Relaxed structures: R-3m LaCuO2(01-12) on Pm-3m BaSnO3(100)

3 cells of LaCuO2(01-12) on 4 of BaSnO3(100), with [01-1-1] along [011]; the film is strained by +1.5% and −3.7% in the plane and +1.7% along its normal. The learned potential PET-MAD placed the film on the substrate, for up to three pairs of terminations. DFT then relaxed up to 6 Å on each side of the interface, with the rest of the substrate held and the rest of the film rigid, and the same atoms of each slab alone.

The interface (20 Ba, 18 Cu, 18 La, 96 O and 20 Sn atoms), relaxed in r2SCAN+rVV10:
172
Lattice="4.1233 4.1233 0 -8.2465 8.2465 0 0 0 51.2" pbc="T T F"
O 2.059 2.06 6.9
O -2.065 6.183 6.9
O 2.059 6.183 6.9
O -2.065 10.307 6.9
Ba -4.122 4.122 7.024
Ba 0.001 4.122 7.024
Ba -8.245 8.245 7.024
Ba -4.122 8.245 7.024
Sn 2.06 2.059 8.938
Sn -2.063 6.183 8.938
Sn 2.061 6.183 8.938
Sn -2.063 10.306 8.938
O 0 2.06 8.96
O -2.061 4.122 8.96
O 2.062 4.122 8.96
O -4.123 6.183 8.96
O 0 6.183 8.96
O -6.184 8.245 8.96
O -2.061 8.245 8.96
O -4.123 10.306 8.96
O -2.063 2.062 11.009
O 2.061 2.062 11.009
Ba -0.003 4.12 11.038
Ba 4.121 4.12 11.038
O -6.186 6.185 11.009
O -2.063 6.185 11.009
Ba -4.126 8.244 11.038
Ba -0.002 8.244 11.038
Sn -2.062 2.062 13.072
O 0 2.062 13.072
Sn 2.062 2.062 13.072
O -2.062 4.123 13.072
O 2.062 4.123 13.072
Sn -6.185 6.185 13.072
O -4.123 6.185 13.072
Sn -2.062 6.185 13.072
O 0 6.185 13.072
O -6.185 8.246 13.072
O -2.062 8.246 13.072
O -4.123 10.308 13.072
Ba 0 0 15.134
O -2.062 2.062 15.134
O 2.062 2.062 15.134
Ba -4.123 4.123 15.134
Ba 0 4.123 15.134
O -6.185 6.185 15.134
O -2.062 6.185 15.134
Ba -4.123 8.246 15.134
Sn -2.062 2.062 17.196
O 0 2.062 17.196
Sn 2.062 2.062 17.196
O -2.062 4.123 17.196
O 2.062 4.123 17.196
Sn -6.185 6.185 17.196
O -4.123 6.185 17.196
Sn -2.062 6.185 17.196
O 0 6.185 17.196
O -6.185 8.246 17.196
O -2.062 8.246 17.196
O -4.123 10.308 17.196
Ba 0 0 19.258
O -2.062 2.062 19.258
O 2.062 2.062 19.258
Ba -4.123 4.123 19.258
Ba 0 4.123 19.258
O -6.185 6.185 19.258
O -2.062 6.185 19.258
Ba -4.123 8.246 19.258
O 2.056 4.131 21.238
O -4.115 10.302 21.238
Sn 2.068 2.067 21.281
Sn -2.062 6.184 21.327
O -0.009 6.181 21.288
Sn 2.046 6.178 21.325
O -2.064 8.237 21.288
Sn -2.068 10.292 21.325
O -0.008 2.062 21.357
O -2.072 4.119 21.386
O -4.128 6.175 21.386
O -6.184 8.238 21.357
O 2.201 2.2 23.282
Ba 4.116 4.115 23.315
Ba -0.017 4.146 23.401
O 1.947 6.056 23.413
O -1.982 6.264 23.408
Ba -4.099 8.228 23.401
O -2.19 10.193 23.414
Ba -0.027 8.218 23.471
O 0.044 2.035 25.114
O -6.211 8.29 25.115
Sn 2.038 2.037 25.252
O -2.07 4.082 25.272
O -4.164 6.175 25.273
Sn -2.127 6.118 25.438
Sn -1.959 2.033 25.459
Sn -6.212 6.286 25.46
O 2.12 4.032 25.669
O -0.021 6.066 25.676
O -2.179 8.225 25.677
O -4.214 10.367 25.671
O -1.506 1.821 27.479
O -6.422 6.738 27.479
O -0.066 8.172 27.937
La -4.766 11.72 27.971
Cu -0.099 2.709 28.162
La 0.343 5.936 28.181
Cu -5.53 8.142 28.163
La -2.301 8.585 28.182
Cu -2.984 5.258 28.303
O 1.233 3.673 28.853
O -4.564 9.473 28.853
O -1.853 6.388 29.054
O -4.613 11.873 30.401
O 0.816 6.27 30.531
O -1.967 9.055 30.533
Cu -2.138 3.31 31.246
Cu -4.928 6.101 31.247
Cu -7.607 8.879 31.186
La 1.337 4.026 31.261
La -4.211 9.576 31.261
La -1.427 6.811 31.353
O -0.989 4.464 31.989
O -3.773 7.25 31.99
O -6.48 10.005 31.999
O 1.429 4.177 33.713
O -1.32 6.926 33.713
O -4.069 9.675 33.713
La -0.844 4.637 34.425
Cu 2.592 5.323 34.426
La -3.593 7.386 34.425
Cu -0.156 8.072 34.426
La -6.342 10.135 34.425
Cu -2.905 10.82 34.426
O -0.37 2.35 35.135
O -3.119 5.099 35.135
O -5.868 7.848 35.135
O 1.977 1.977 36.855
O -0.772 4.726 36.855
O -3.52 7.475 36.855
La -0.295 2.437 37.567
La -3.044 5.186 37.567
Cu 0.392 5.871 37.567
La -5.793 7.934 37.567
Cu -2.357 8.62 37.567
Cu -5.106 11.369 37.567
O -2.571 2.898 38.276
O -5.319 5.647 38.276
O -8.068 8.396 38.276
O -0.17 2.557 39.976
O -2.919 5.306 39.976
O -5.668 8.055 39.976
La -2.443 3.03 40.698
Cu 0.982 3.706 40.718
La -5.192 5.779 40.698
Cu -1.766 6.455 40.718
La -7.941 8.528 40.698
Cu -4.515 9.204 40.718
O 2.141 4.862 41.448
O -0.608 7.611 41.448
O -3.357 10.36 41.448
O -2.289 3.183 43.062
O -5.038 5.932 43.062
O -7.787 8.681 43.062
Cu -1.1 4.37 43.66
Cu -3.849 7.119 43.66
Cu -6.598 9.868 43.66
La 2.237 4.956 43.78
La -0.512 7.705 43.78
La -3.261 10.454 43.78
O 0.06 5.526 44.353
O -2.688 8.275 44.353
O -5.437 11.024 44.353

The strained slab of R-3m LaCuO2(01-12) alone (18 Cu, 18 La and 36 O atoms), relaxed in r2SCAN+rVV10:
72
Lattice="4.1233 4.1233 0 -8.2465 8.2465 0 0 0 30.24" pbc="T T F"
O -1.275 1.459 6.724
O -4.023 4.208 6.725
O -6.772 6.957 6.724
La 0.67 6.153 7.324
La -2.079 8.903 7.324
La -4.828 11.651 7.324
Cu -0.115 2.618 7.409
Cu -2.864 5.367 7.41
Cu -5.613 8.116 7.409
O 1.066 3.799 8.024
O -1.683 6.549 8.024
O -4.432 9.297 8.024
O 0.786 6.268 9.655
O -1.963 9.017 9.655
O -4.712 11.765 9.655
Cu -2.183 3.299 10.379
La 1.236 3.969 10.409
Cu -4.932 6.048 10.379
La -1.512 6.719 10.409
Cu -7.681 8.796 10.379
La -4.263 9.466 10.408
O -1.04 4.442 11.13
O -3.789 7.19 11.13
O -6.538 9.939 11.13
O 1.379 4.119 12.841
O -1.37 6.868 12.841
O -4.119 9.617 12.841
La -0.894 4.579 13.553
Cu 2.542 5.264 13.553
La -3.643 7.328 13.553
Cu -0.207 8.013 13.553
La -6.392 10.076 13.553
Cu -2.955 10.762 13.553
O -0.421 2.292 14.262
O -3.169 5.04 14.262
O -5.918 7.789 14.262
O -0.822 4.667 15.982
O -3.571 7.416 15.982
O -6.32 10.165 15.982
La -0.346 2.378 16.694
La -3.094 5.127 16.694
Cu 0.342 5.813 16.695
La -5.843 7.876 16.694
Cu -2.407 8.562 16.695
Cu -5.156 11.31 16.695
O -2.621 2.84 17.403
O -5.37 5.589 17.403
O -8.119 8.338 17.403
O -0.22 2.499 19.103
O -2.969 5.248 19.103
O -5.718 7.996 19.103
La -2.494 2.972 19.826
Cu 0.932 3.648 19.845
La -5.243 5.72 19.826
Cu -1.817 6.397 19.845
La -7.991 8.469 19.826
Cu -4.566 9.145 19.845
O 2.09 4.804 20.576
O -0.658 7.553 20.576
O -3.407 10.302 20.576
O -2.339 3.125 22.19
O -5.088 5.874 22.19
O -7.837 8.623 22.19
Cu -1.15 4.312 22.788
Cu -3.899 7.061 22.788
Cu -6.648 9.81 22.788
La 2.187 4.898 22.908
La -0.562 7.647 22.908
La -3.311 10.396 22.908
O 0.01 5.468 23.48
O -2.739 8.216 23.48
O -5.488 10.965 23.48

The interface (20 Ba, 18 Cu, 18 La, 96 O and 20 Sn atoms), relaxed in r2SCAN+rVV10:
172
Lattice="4.1233 4.1233 0 -8.2465 8.2465 0 0 0 50.4" pbc="T T F"
O -0.001 2.059 6.577
Sn 2.06 2.06 6.595
O -2.059 4.122 6.577
O 2.064 4.122 6.577
O -4.124 6.182 6.577
Sn -2.063 6.184 6.595
O -0.001 6.182 6.577
Sn 2.06 6.184 6.595
O -6.182 8.245 6.577
O -2.059 8.245 6.577
O -4.124 10.306 6.577
Sn -2.063 10.307 6.595
O 2.062 2.061 8.622
Ba -0.002 4.12 8.568
O -2.062 6.184 8.622
O 2.062 6.184 8.622
Ba -4.125 8.243 8.568
Ba -0.002 8.243 8.568
O -2.062 10.307 8.622
Ba -4.125 12.366 8.568
O 0.001 2.061 10.678
O -2.059 4.122 10.678
O 2.064 4.122 10.678
O -4.122 6.184 10.678
Sn -2.061 6.183 10.684
O 0.001 6.184 10.678
Sn 2.062 6.183 10.684
O -6.183 8.245 10.678
O -2.059 8.245 10.678
Sn -6.184 10.306 10.684
O -4.123 10.308 10.678
Sn -2.061 10.306 10.684
Ba 0 0 12.738
O -2.062 2.062 12.738
O 2.062 2.062 12.738
Ba -4.123 4.123 12.738
Ba 0 4.123 12.738
O -6.185 6.185 12.738
O -2.062 6.185 12.738
Ba -4.123 8.246 12.738
Sn -2.062 2.062 14.8
O 0 2.062 14.8
Sn 2.062 2.062 14.8
O -2.062 4.123 14.8
O 2.062 4.123 14.8
Sn -6.185 6.185 14.8
O -4.123 6.185 14.8
Sn -2.062 6.185 14.8
O 0 6.185 14.8
O -6.185 8.246 14.8
O -2.062 8.246 14.8
O -4.123 10.308 14.8
Ba 0 0 16.861
O -2.062 2.062 16.861
O 2.062 2.062 16.861
Ba -4.123 4.123 16.861
Ba 0 4.123 16.861
O -6.185 6.185 16.861
O -2.062 6.185 16.861
Ba -4.123 8.246 16.861
Sn -2.062 2.062 18.923
O 0 2.062 18.923
Sn 2.062 2.062 18.923
O -2.062 4.123 18.923
O 2.062 4.123 18.923
Sn -6.185 6.185 18.923
O -4.123 6.185 18.923
Sn -2.062 6.185 18.923
O 0 6.185 18.923
O -6.185 8.246 18.923
O -2.062 8.246 18.923
O -4.123 10.308 18.923
Ba 0.004 4.128 20.929
O 2.029 6.154 20.944
O -2.082 6.258 20.985
Ba -4.115 8.254 20.985
Ba -0.016 8.255 20.96
O -6.112 10.288 20.984
O -2.08 10.289 21.023
Ba -4.115 12.354 20.959
O -0.001 2.036 22.865
O -2.086 4.123 22.866
Sn -2.048 2.076 22.99
O 2.098 4.121 22.975
O -0.004 6.223 22.977
Sn 2.038 2.053 23.057
Sn -6.151 6.219 23.133
O -4.117 6.194 23.066
Sn -2.072 6.161 23.06
O -6.173 8.253 23.063
O -2.041 8.26 23.177
O -4.109 10.332 23.174
Ba 0.026 4.149 24.789
O -1.993 2.129 25.017
Ba 4.021 4.125 24.96
Ba 0.001 8.143 24.962
O 1.818 2.113 25.086
O -2.011 5.938 25.09
Ba -4.011 8.364 25.077
O -6.074 6.3 25.253
O 0.192 4.323 27.357
O -3.112 7.06 27.477
O -5.322 9.266 27.479
La 0.786 2.074 27.847
La -2.056 4.923 27.844
La -5.379 7 27.778
Cu 1.38 5.513 27.917
Cu -1.759 8.004 28.106
Cu -4.377 10.619 28.107
O -1.56 2.574 28.498
O -4.427 4.826 28.497
O -7.554 7.95 28.498
O -4.899 7.482 30.139
O 0.801 2.099 30.185
O -2.033 4.935 30.185
Cu -3.7 8.68 30.793
La -1.519 2.615 30.887
Cu 1.92 3.28 30.904
La -4.338 5.282 30.918
Cu -0.854 6.054 30.903
La -7.098 8.041 30.919
O 3.021 4.465 31.638
O 0.332 7.155 31.638
O -2.561 9.818 31.603
O -1.411 2.732 33.335
O -4.159 5.481 33.335
O -6.908 8.229 33.335
Cu -0.247 3.877 34.047
La 3.189 4.566 34.047
Cu -2.995 6.626 34.047
La 0.44 7.315 34.047
Cu -5.744 9.375 34.047
La -2.309 10.064 34.047
O 0.914 5.028 34.756
O -1.835 7.777 34.756
O -4.584 10.525 34.756
O 3.261 4.655 36.476
O 0.512 7.404 36.476
O -2.236 10.152 36.476
Cu 0.302 1.677 37.189
Cu -2.447 4.426 37.189
La 0.989 5.115 37.188
Cu -5.196 7.175 37.189
La -1.76 7.863 37.188
La -4.509 10.612 37.188
O 1.462 2.827 37.898
O -1.287 5.576 37.898
O -4.035 8.325 37.898
O 1.114 5.235 39.597
O -1.635 7.984 39.597
O -4.384 10.733 39.597
Cu -1.857 2.261 40.339
La 1.589 2.959 40.32
Cu -4.606 5.01 40.339
La -1.159 5.708 40.32
Cu -7.354 7.758 40.339
La -3.908 8.457 40.32
O -0.698 3.417 41.07
O -3.447 6.166 41.07
O -6.196 8.915 41.07
O 1.744 3.112 42.684
O -1.005 5.861 42.684
O -3.754 8.61 42.684
Cu 2.933 4.299 43.282
Cu 0.184 7.048 43.282
Cu -2.565 9.797 43.282
La -0.602 3.511 43.402
La -3.351 6.26 43.402
La -6.1 9.008 43.402
O -0.03 1.332 43.974
O -2.779 4.08 43.974
O -5.528 6.829 43.974
